Relaxed structures from a DFT study of NH adsorbed on bare cubic TaN(100), distorted

They can include metastable forms and reference structures, such as a clean host or a free molecule. Learned potentials proposed many of the starting structures, and made any amorphous part.

A slab (1 H, 49 N and 48 Ta atoms), relaxed in r2SCAN+rVV10 with the first 32 atoms held:
98
Lattice="12.4087 0 0 0 12.4087 0 0 0 22" pbc="T T F"
N 0 0 5
N 3.102 0 5
N 6.204 0 5
N 9.306 0 5
Ta 1.551 1.551 5
Ta 4.653 1.551 5
Ta 7.755 1.551 5
Ta 10.858 1.551 5
N 0 3.102 5
N 3.102 3.102 5
N 6.204 3.102 5
N 9.306 3.102 5
Ta 1.551 4.653 5
Ta 4.653 4.653 5
Ta 7.755 4.653 5
Ta 10.858 4.653 5
N 0 6.204 5
N 3.102 6.204 5
N 6.204 6.204 5
N 9.306 6.204 5
Ta 1.551 7.755 5
Ta 4.653 7.755 5
Ta 7.755 7.755 5
Ta 10.858 7.755 5
N 0 9.306 5
N 3.102 9.306 5
N 6.204 9.306 5
N 9.306 9.306 5
Ta 1.551 10.858 5
Ta 4.653 10.858 5
Ta 7.755 10.858 5
Ta 10.858 10.858 5
Ta 2.913 0.002 7.141
N 4.569 1.421 7.142
N 10.847 1.361 7.094
N 1.559 1.748 7.086
N 7.81 1.739 7.129
Ta 3.199 3.2 7.109
N 7.773 4.459 7.104
N 4.693 4.837 7.125
N 10.871 4.859 7.082
Ta 0.15 6.239 7.129
Ta 2.953 6.158 7.136
N 4.661 7.567 7.138
N 10.793 7.569 7.124
N 1.647 7.915 7.091
N 7.821 7.93 7.101
Ta 3.301 9.312 7.149
Ta 9.512 9.324 7.132
N 1.601 10.678 7.117
N 7.796 10.707 7.093
N 4.637 11.067 7.128
Ta 6.331 0.037 7.175
Ta 9.121 0.013 7.156
Ta 6.112 3.092 7.222
Ta 9.467 3.11 7.238
Ta 12.259 3.128 7.18
N 1.492 4.543 7.212
Ta 6.372 6.2 7.198
Ta 9.109 6.179 7.167
Ta 6.123 9.311 7.202
Ta 12.339 9.305 7.2
N 10.851 11.053 7.157
Ta 0.132 12.401 7.224
Ta 1.452 1.442 9.179
Ta 10.847 1.584 9.188
Ta 4.799 1.668 9.236
Ta 7.669 1.661 9.244
Ta 4.789 4.549 9.226
Ta 7.687 4.584 9.232
Ta 10.828 4.561 9.187
Ta 7.641 7.846 9.22
Ta 1.433 7.851 9.192
Ta 4.794 7.876 9.237
Ta 10.977 7.869 9.219
Ta 1.44 10.783 9.238
Ta 4.765 10.762 9.23
Ta 7.632 10.794 9.215
N 3.108 3.104 9.344
N 3.075 6.193 9.272
Ta 10.998 10.76 9.262
N 3.073 12.402 9.349
N 9.284 12.403 9.35
N 0.006 6.171 9.369
N 9.306 6.228 9.357
N 3.122 9.305 9.43
N 9.332 9.317 9.409
N 6.179 0.023 9.532
N 0.027 3.116 9.467
N 6.184 6.208 9.54
N 9.305 3.088 9.607
N 12.355 12.397 9.619
Ta 1.588 4.66 9.847
N 6.223 3.119 9.939
N 6.221 9.324 9.918
N 0.015 9.293 9.957
N 1.66 4.707 11.609
H 1.719 4.748 12.614

A slab (1 H, 49 N and 48 Ta atoms), relaxed in r2SCAN+rVV10 with the first 32 atoms held:
98
Lattice="12.4087 0 0 0 12.4087 0 0 0 22" pbc="T T F"
N 0 0 5
N 3.102 0 5
N 6.204 0 5
N 9.306 0 5
Ta 1.551 1.551 5
Ta 4.653 1.551 5
Ta 7.755 1.551 5
Ta 10.858 1.551 5
N 0 3.102 5
N 3.102 3.102 5
N 6.204 3.102 5
N 9.306 3.102 5
Ta 1.551 4.653 5
Ta 4.653 4.653 5
Ta 7.755 4.653 5
Ta 10.858 4.653 5
N 0 6.204 5
N 3.102 6.204 5
N 6.204 6.204 5
N 9.306 6.204 5
Ta 1.551 7.755 5
Ta 4.653 7.755 5
Ta 7.755 7.755 5
Ta 10.858 7.755 5
N 0 9.306 5
N 3.102 9.306 5
N 6.204 9.306 5
N 9.306 9.306 5
Ta 1.551 10.858 5
Ta 4.653 10.858 5
Ta 7.755 10.858 5
Ta 10.858 10.858 5
Ta 9.127 0 7.116
N 4.586 1.356 7.107
N 10.809 1.387 7.147
N 1.592 1.736 7.107
N 7.758 1.732 7.15
Ta 3.294 3.111 7.149
Ta 9.422 3.139 7.142
N 1.588 4.471 7.105
N 7.747 4.505 7.139
N 10.882 4.817 7.101
N 4.667 4.855 7.088
Ta 2.918 6.204 7.145
Ta 9.169 6.204 7.095
N 4.667 7.553 7.088
N 10.882 7.591 7.1
N 1.588 7.937 7.105
N 7.748 7.903 7.139
Ta 3.295 9.298 7.149
Ta 9.422 9.269 7.141
N 1.593 10.672 7.107
N 7.758 10.677 7.149
N 10.808 11.021 7.147
N 4.586 11.052 7.106
Ta 0.113 -0.001 7.177
Ta 2.867 0 7.16
Ta 6.284 0 7.219
Ta 6.063 3.108 7.217
Ta 12.315 3.09 7.223
Ta 0.164 6.204 7.178
Ta 6.063 9.301 7.217
Ta 12.315 9.318 7.223
Ta 6.41 6.204 7.335
Ta 4.749 1.494 9.214
Ta 1.427 1.64 9.227
Ta 10.977 1.656 9.244
Ta 10.975 4.541 9.212
Ta 1.421 4.568 9.214
Ta 4.655 4.558 9.184
N 9.479 6.204 9.178
Ta 1.421 7.84 9.214
Ta 4.655 7.85 9.184
Ta 10.975 7.867 9.211
Ta 1.427 10.768 9.227
Ta 10.978 10.753 9.244
Ta 4.749 10.914 9.214
N 3.069 0 9.347
N 9.277 0 9.346
Ta 7.62 1.451 9.25
N 3.021 6.204 9.327
Ta 7.62 10.956 9.25
N 3.108 3.061 9.44
N 9.316 3.12 9.388
N 3.108 9.347 9.44
N 9.316 9.288 9.387
N 12.372 0 9.543
Ta 7.65 4.869 9.537
N 0 6.204 9.513
N 5.908 6.204 9.506
Ta 7.65 7.537 9.538
N 6.249 3.14 9.582
N 6.249 9.267 9.582
N 6.154 -0.001 9.875
N 0.003 3.095 9.926
N 0.003 9.314 9.926
N 7.777 6.203 11.114
H 8.585 6.203 11.735

A slab (1 H, 49 N and 48 Ta atoms), relaxed in rev-vdW-DF2 with the first 32 atoms held:
98
Lattice="12.4534 0 0 0 12.4534 0 0 0 22.0792" pbc="T T F"
N 0 0 5.018
N 3.113 0 5.018
N 6.226 0 5.018
N 9.339 0 5.018
Ta 1.557 1.557 5.018
Ta 4.67 1.557 5.018
Ta 7.783 1.557 5.018
Ta 10.897 1.557 5.018
N 0 3.113 5.018
N 3.113 3.113 5.018
N 6.226 3.113 5.018
N 9.339 3.113 5.018
Ta 1.557 4.67 5.018
Ta 4.67 4.67 5.018
Ta 7.783 4.67 5.018
Ta 10.897 4.67 5.018
N 0 6.226 5.018
N 3.113 6.226 5.018
N 6.226 6.226 5.018
N 9.339 6.226 5.018
Ta 1.557 7.783 5.018
Ta 4.67 7.783 5.018
Ta 7.783 7.783 5.018
Ta 10.897 7.783 5.018
N 0 9.339 5.018
N 3.113 9.339 5.018
N 6.226 9.339 5.018
N 9.339 9.339 5.018
Ta 1.557 10.897 5.018
Ta 4.67 10.897 5.018
Ta 7.783 10.897 5.018
Ta 10.897 10.897 5.018
N 10.882 1.375 7.134
N 1.566 1.725 7.132
N 7.786 4.475 7.147
N 4.675 4.844 7.144
N 10.899 4.859 7.122
N 10.844 7.606 7.144
N 7.812 7.948 7.147
N 1.582 7.954 7.128
N 7.791 10.736 7.141
Ta 6.342 0.017 7.217
N 4.608 1.396 7.163
N 7.813 1.736 7.161
Ta 9.494 3.116 7.226
Ta 12.328 3.135 7.215
Ta 3.223 3.155 7.162
N 1.535 4.549 7.226
Ta 0.142 6.234 7.169
Ta 2.954 6.215 7.158
Ta 6.368 6.218 7.227
Ta 9.154 6.21 7.181
N 4.677 7.606 7.163
Ta 3.269 9.337 7.193
Ta 6.12 9.335 7.246
Ta 9.5 9.355 7.184
N 1.561 10.709 7.167
N 4.656 11.071 7.159
N 10.889 11.075 7.175
Ta 0.118 12.446 7.249
Ta 2.943 12.434 7.166
Ta 9.168 12.45 7.178
Ta 6.109 3.098 7.256
Ta 12.335 9.337 7.258
Ta 1.472 1.478 9.239
Ta 10.928 1.569 9.239
Ta 10.905 4.586 9.232
Ta 1.478 7.807 9.226
Ta 4.78 1.625 9.27
Ta 7.724 1.606 9.273
Ta 4.761 4.587 9.253
Ta 7.732 4.645 9.263
N 3.097 6.219 9.335
Ta 7.697 7.829 9.263
Ta 4.772 7.881 9.275
Ta 10.961 7.872 9.251
Ta 4.755 10.824 9.275
Ta 10.986 10.846 9.292
Ta 1.478 10.893 9.277
Ta 7.696 10.868 9.262
N 3.112 3.113 9.401
N 9.327 6.242 9.418
N 12.448 6.195 9.429
N 3.105 12.447 9.413
N 9.317 12.446 9.425
N 0.039 3.126 9.507
N 3.12 9.346 9.49
N 9.353 9.349 9.487
N 6.21 0.011 9.599
N 9.344 3.096 9.561
N 6.207 6.228 9.584
N 12.411 12.443 9.669
N 6.26 3.121 9.786
N 0.028 9.336 9.764
N 6.25 9.351 9.813
Ta 1.58 4.681 9.904
N 1.642 4.723 11.678
H 1.681 4.759 12.692

A slab (1 H, 49 N and 48 Ta atoms), relaxed in vdW-DF2 with the first 32 atoms held:
98
Lattice="12.7711 0 0 0 12.7711 0 0 0 22.6424" pbc="T T F"
N 0 0 5.146
N 3.193 0 5.146
N 6.385 0 5.146
N 9.578 0 5.146
Ta 1.596 1.596 5.146
Ta 4.789 1.596 5.146
Ta 7.981 1.596 5.146
Ta 11.175 1.596 5.146
N 0 3.193 5.146
N 3.193 3.193 5.146
N 6.385 3.193 5.146
N 9.578 3.193 5.146
Ta 1.596 4.789 5.146
Ta 4.789 4.789 5.146
Ta 7.981 4.789 5.146
Ta 11.175 4.789 5.146
N 0 6.385 5.146
N 3.193 6.385 5.146
N 6.385 6.385 5.146
N 9.578 6.385 5.146
Ta 1.596 7.981 5.146
Ta 4.789 7.981 5.146
Ta 7.981 7.981 5.146
Ta 11.175 7.981 5.146
N 0 9.578 5.146
N 3.193 9.578 5.146
N 6.385 9.578 5.146
N 9.578 9.578 5.146
Ta 1.596 11.175 5.146
Ta 4.789 11.175 5.146
Ta 7.981 11.175 5.146
Ta 11.175 11.175 5.146
N 1.6 1.826 7.297
Ta 3.224 3.396 7.314
N 7.995 4.588 7.321
N 11.182 4.989 7.314
Ta 0.076 6.492 7.346
N 1.773 8.062 7.312
N 8.069 8.181 7.316
Ta 3.433 9.569 7.335
Ta 9.823 9.565 7.342
N 1.686 10.971 7.324
N 8.066 11.027 7.311
Ta 2.97 0.02 7.356
Ta 6.504 0.026 7.386
Ta 9.381 0.034 7.363
N 11.176 1.383 7.352
N 4.678 1.527 7.352
N 8.011 1.765 7.373
Ta 12.583 3.2 7.364
N 1.43 4.742 7.371
N 4.916 4.947 7.366
Ta 3.121 6.24 7.369
Ta 6.577 6.395 7.422
Ta 9.345 6.355 7.397
N 4.797 7.774 7.395
N 11.054 7.772 7.373
Ta 12.741 9.539 7.424
Ta 6.328 9.594 7.441
N 4.728 11.412 7.38
N 11.148 11.355 7.4
Ta 0.128 12.75 7.424
Ta 6.318 3.186 7.495
Ta 9.717 3.18 7.494
Ta 1.421 1.415 9.467
Ta 10.982 1.67 9.52
Ta 4.914 1.779 9.531
Ta 4.935 4.691 9.544
Ta 11.07 4.676 9.492
N 3.127 6.32 9.524
Ta 1.46 8.108 9.496
Ta 7.872 8.098 9.53
Ta 11.328 8.104 9.546
Ta 1.489 11.06 9.512
Ta 4.94 11.063 9.539
Ta 7.836 11.123 9.52
N 3.097 0.024 9.592
N 9.515 0.036 9.609
Ta 7.833 1.758 9.595
N 3.175 3.238 9.591
Ta 7.894 4.721 9.565
N 0.026 6.35 9.609
N 9.579 6.406 9.621
Ta 4.988 8.142 9.558
N 9.62 9.607 9.647
Ta 11.386 11.018 9.577
N 12.751 3.197 9.684
N 3.243 9.566 9.663
N 6.323 0.058 9.774
N 6.36 6.405 9.821
N 12.703 12.74 9.844
N 9.517 3.204 10.009
Ta 1.637 4.806 10.168
N 6.358 3.23 10.326
N 0.039 9.532 10.331
N 6.434 9.614 10.269
N 1.683 4.848 11.96
H 1.751 4.895 12.967

A slab (1 H, 49 N and 48 Ta atoms), relaxed in RPBE with the first 32 atoms held:
98
Lattice="12.5552 0 0 0 12.5552 0 0 0 22.2596" pbc="T T F"
N 0 0 5.059
N 3.139 0 5.059
N 6.277 0 5.059
N 9.416 0 5.059
Ta 1.569 1.569 5.059
Ta 4.708 1.569 5.059
Ta 7.846 1.569 5.059
Ta 10.986 1.569 5.059
N 0 3.139 5.059
N 3.139 3.139 5.059
N 6.277 3.139 5.059
N 9.416 3.139 5.059
Ta 1.569 4.708 5.059
Ta 4.708 4.708 5.059
Ta 7.846 4.708 5.059
Ta 10.986 4.708 5.059
N 0 6.277 5.059
N 3.139 6.277 5.059
N 6.277 6.277 5.059
N 9.416 6.277 5.059
Ta 1.569 7.846 5.059
Ta 4.708 7.846 5.059
Ta 7.846 7.846 5.059
Ta 10.986 7.846 5.059
N 0 9.416 5.059
N 3.139 9.416 5.059
N 6.277 9.416 5.059
N 9.416 9.416 5.059
Ta 1.569 10.986 5.059
Ta 4.708 10.986 5.059
Ta 7.846 10.986 5.059
Ta 10.986 10.986 5.059
Ta 9.238 0.003 7.246
N 4.633 1.415 7.228
N 10.975 1.382 7.185
N 1.581 1.747 7.178
N 7.9 1.746 7.216
Ta 3.249 3.196 7.206
N 7.869 4.516 7.194
N 4.72 4.886 7.208
N 10.998 4.906 7.173
Ta 0.143 6.298 7.219
Ta 2.983 6.257 7.224
N 4.718 7.663 7.224
N 10.921 7.667 7.204
N 1.631 8.013 7.176
N 7.899 8.008 7.191
Ta 9.597 9.436 7.236
N 1.605 10.802 7.207
N 7.874 10.837 7.183
N 4.691 11.176 7.214
N 10.973 11.176 7.239
Ta 2.96 12.541 7.231
Ta 6.396 0.028 7.26
Ta 6.191 3.124 7.283
Ta 9.573 3.144 7.302
Ta 12.429 3.164 7.262
N 1.538 4.594 7.274
Ta 6.428 6.266 7.276
Ta 9.225 6.255 7.253
Ta 3.312 9.414 7.251
Ta 6.194 9.414 7.277
Ta 12.472 9.423 7.273
Ta 0.118 12.542 7.295
Ta 1.468 1.461 9.292
Ta 10.995 1.59 9.295
Ta 4.858 1.684 9.34
Ta 4.848 4.604 9.326
Ta 7.781 4.637 9.338
Ta 10.975 4.61 9.293
Ta 1.462 7.928 9.294
Ta 7.741 7.935 9.329
Ta 4.846 7.969 9.345
Ta 11.098 7.96 9.319
Ta 1.472 10.924 9.344
Ta 4.818 10.892 9.339
Ta 7.735 10.921 9.326
Ta 7.767 1.676 9.35
N 3.108 6.265 9.4
Ta 11.119 10.898 9.368
N 3.155 3.144 9.47
N 0.006 6.248 9.5
N 9.411 6.29 9.478
N 3.106 12.547 9.481
N 9.393 12.554 9.481
N 0.035 3.15 9.588
N 3.16 9.416 9.573
N 9.445 9.424 9.557
N 6.262 0.019 9.652
N 9.425 3.123 9.701
N 6.265 6.284 9.655
N 12.512 12.539 9.753
N 6.302 3.153 10.042
Ta 1.611 4.719 9.989
N 0.021 9.406 10.027
N 6.297 9.432 10.017
N 1.677 4.761 11.768
H 1.723 4.8 12.781

A slab (48 N and 48 Ta atoms), relaxed in rev-vdW-DF2 with the first 32 atoms held:
96
Lattice="12.4534 0 0 0 12.4534 0 0 0 22.0792" pbc="T T F"
N 0 0 5.018
N 3.113 0 5.018
N 6.226 0 5.018
N 9.339 0 5.018
Ta 1.557 1.557 5.018
Ta 4.67 1.557 5.018
Ta 7.783 1.557 5.018
Ta 10.897 1.557 5.018
N 0 3.113 5.018
N 3.113 3.113 5.018
N 6.226 3.113 5.018
N 9.339 3.113 5.018
Ta 1.557 4.67 5.018
Ta 4.67 4.67 5.018
Ta 7.783 4.67 5.018
Ta 10.897 4.67 5.018
N 0 6.226 5.018
N 3.113 6.226 5.018
N 6.226 6.226 5.018
N 9.339 6.226 5.018
Ta 1.557 7.783 5.018
Ta 4.67 7.783 5.018
Ta 7.783 7.783 5.018
Ta 10.897 7.783 5.018
N 0 9.339 5.018
N 3.113 9.339 5.018
N 6.226 9.339 5.018
N 9.339 9.339 5.018
Ta 1.557 10.897 5.018
Ta 4.67 10.897 5.018
Ta 7.783 10.897 5.018
Ta 10.897 10.897 5.018
Ta 2.956 0 7.166
Ta 6.351 -0.001 7.246
Ta 9.165 0 7.172
N 4.657 1.382 7.162
N 10.877 1.377 7.156
N 1.57 1.73 7.158
N 7.803 1.734 7.152
Ta 3.27 3.113 7.163
Ta 9.509 3.113 7.171
N 1.57 4.497 7.157
N 7.802 4.492 7.152
N 4.657 4.844 7.162
N 10.877 4.85 7.155
Ta 2.956 6.227 7.166
Ta 6.35 6.226 7.246
Ta 9.165 6.227 7.172
N 4.656 7.609 7.162
N 10.878 7.604 7.156
N 1.57 7.957 7.158
N 7.802 7.961 7.152
Ta 3.269 9.34 7.163
Ta 9.509 9.339 7.171
N 1.569 10.724 7.159
N 7.802 10.718 7.151
N 4.657 11.071 7.162
N 10.877 11.076 7.156
Ta 0.112 0 7.257
Ta 6.118 3.113 7.257
Ta 12.333 3.114 7.251
Ta 0.113 6.227 7.256
Ta 6.118 9.339 7.258
Ta 12.333 9.34 7.252
Ta 1.472 1.51 9.266
Ta 4.762 1.625 9.273
Ta 7.701 1.554 9.264
Ta 10.982 1.591 9.268
Ta 4.762 4.603 9.273
Ta 10.981 4.633 9.267
Ta 1.472 4.714 9.265
Ta 7.703 4.674 9.263
Ta 1.472 7.737 9.265
Ta 7.701 7.781 9.264
Ta 10.982 7.818 9.268
Ta 4.762 7.851 9.272
Ta 4.762 10.83 9.273
Ta 1.472 10.941 9.266
Ta 7.702 10.9 9.263
Ta 10.981 10.86 9.268
N 3.107 -0.001 9.413
N 9.321 0 9.416
N 3.118 3.113 9.426
N 9.358 3.113 9.443
N 3.106 6.227 9.413
N 9.322 6.227 9.416
N 3.118 9.34 9.427
N 9.358 9.339 9.443
N 6.194 0 9.64
N 6.194 6.227 9.64
N 0.042 3.113 9.682
N 6.268 3.115 9.746
N 12.41 6.225 9.693
N 0.041 9.339 9.683
N 6.267 9.341 9.746
N 12.41 12.452 9.694
